Relaxed structures: Fm-3m Pd(110) on Pnma Pd3B(001)

4 cells of Pd(110) on 1 of Pd3B(001), with [1-10] along [100]; the film is strained by −0.7% and −2.4% in the plane and +2.3% along its normal. The learned potential PET-MAD placed the film on the substrate, for up to three pairs of terminations. DFT then relaxed up to 6 Å on each side of the interface, with the rest of the substrate held and the rest of the film rigid, and the same atoms of each slab alone.

The interface (B10Pd66), relaxed in r2SCAN+rVV10:
76
Lattice="5.4737 0 0 0 7.6083 0 0 0 38.4" pbc="T T F"
Pd 2.971 1.903 7.548
Pd 4.433 4.304 7.55
B 0.408 5.708 7.624
Pd 4.435 7.111 7.553
Pd 1.747 4.311 8.181
Pd 1.749 7.102 8.179
Pd 0.22 1.903 8.345
B 3.281 5.708 8.751
B 2.069 1.9 9.368
Pd 5.231 5.704 9.86
Pd 3.689 0.547 9.969
Pd 3.69 3.254 9.968
Pd 0.966 0.536 10.677
Pd 0.965 3.266 10.677
Pd 2.51 5.704 10.742
B 4.867 1.902 11.202
B 0.604 5.707 11.841
Pd 2.945 1.902 12.282
Pd 4.489 4.346 12.367
Pd 4.489 7.066 12.367
Pd 1.751 4.353 13.07
Pd 1.752 7.09 13.087
Pd 0.195 1.868 13.154
B 3.362 5.7 13.575
B 2.109 1.869 14.262
Pd 5.299 5.731 14.678
Pd 3.728 0.553 14.8
Pd 3.649 3.296 14.84
Pd 0.876 3.203 15.392
Pd 2.596 5.816 15.502
Pd 0.95 0.509 15.61
B 4.745 1.841 16.118
B 0.686 5.941 16.675
Pd 2.872 1.872 17.112
Pd 4.59 4.653 17.14
Pd 1.886 4.322 17.526
Pd 4.679 7.274 17.624
Pd 0.026 2.342 17.925
Pd 1.93 7.003 18.057
B 3.579 6.701 19.45
Pd 3.516 1.156 19.646
Pd 3.484 4.678 19.598
Pd 0.676 4.764 19.73
Pd 0.801 0.979 19.892
Pd 2.114 2.922 21.136
Pd 4.88 2.903 21.144
Pd 2.153 6.65 21.076
Pd 4.861 6.691 21.093
Pd 3.496 1 22.525
Pd 3.502 4.783 22.533
Pd 0.769 0.974 22.585
Pd 0.761 4.803 22.555
Pd 2.139 6.688 23.934
Pd 4.859 6.692 23.94
Pd 2.135 2.894 23.954
Pd 4.867 2.889 23.952
Pd 0.763 0.986 25.353
Pd 3.5 0.986 25.353
Pd 0.763 4.79 25.353
Pd 3.5 4.79 25.353
Pd 2.133 2.889 26.732
Pd 4.87 2.889 26.732
Pd 2.133 6.693 26.732
Pd 4.87 6.693 26.732
Pd 0.769 0.988 28.139
Pd 3.506 0.988 28.139
Pd 0.769 4.792 28.139
Pd 3.506 4.792 28.139
Pd 2.138 2.889 29.571
Pd 4.875 2.889 29.571
Pd 2.138 6.694 29.571
Pd 4.875 6.694 29.571
Pd 0.77 0.987 30.89
Pd 3.507 0.987 30.89
Pd 0.77 4.791 30.89
Pd 3.507 4.791 30.89

The strained slab of Fm-3m Pd(110) alone (Pd36), relaxed in r2SCAN+rVV10:
36
Lattice="5.4737 0 0 0 7.6083 0 0 0 25.6" pbc="T T F"
Pd 0.759 0.973 7.258
Pd 3.496 0.973 7.258
Pd 0.759 4.777 7.258
Pd 3.496 4.777 7.258
Pd 2.124 2.875 8.578
Pd 4.861 2.875 8.578
Pd 2.124 6.679 8.578
Pd 4.861 6.679 8.578
Pd 0.755 0.973 10.01
Pd 3.492 0.973 10.01
Pd 0.755 4.777 10.01
Pd 3.492 4.777 10.01
Pd 2.123 2.874 11.413
Pd 4.859 2.874 11.413
Pd 2.123 6.678 11.413
Pd 4.859 6.678 11.413
Pd 0.753 0.971 12.805
Pd 3.49 0.971 12.805
Pd 0.753 4.776 12.805
Pd 3.49 4.776 12.805
Pd 2.123 2.874 14.184
Pd 4.86 2.874 14.184
Pd 2.123 6.679 14.184
Pd 4.86 6.679 14.184
Pd 0.759 0.973 15.591
Pd 3.495 0.973 15.591
Pd 0.759 4.777 15.591
Pd 3.495 4.777 15.591
Pd 2.127 2.875 17.023
Pd 4.864 2.875 17.023
Pd 2.127 6.679 17.023
Pd 4.864 6.679 17.023
Pd 0.76 0.972 18.342
Pd 3.497 0.972 18.342
Pd 0.76 4.776 18.342
Pd 3.497 4.776 18.342
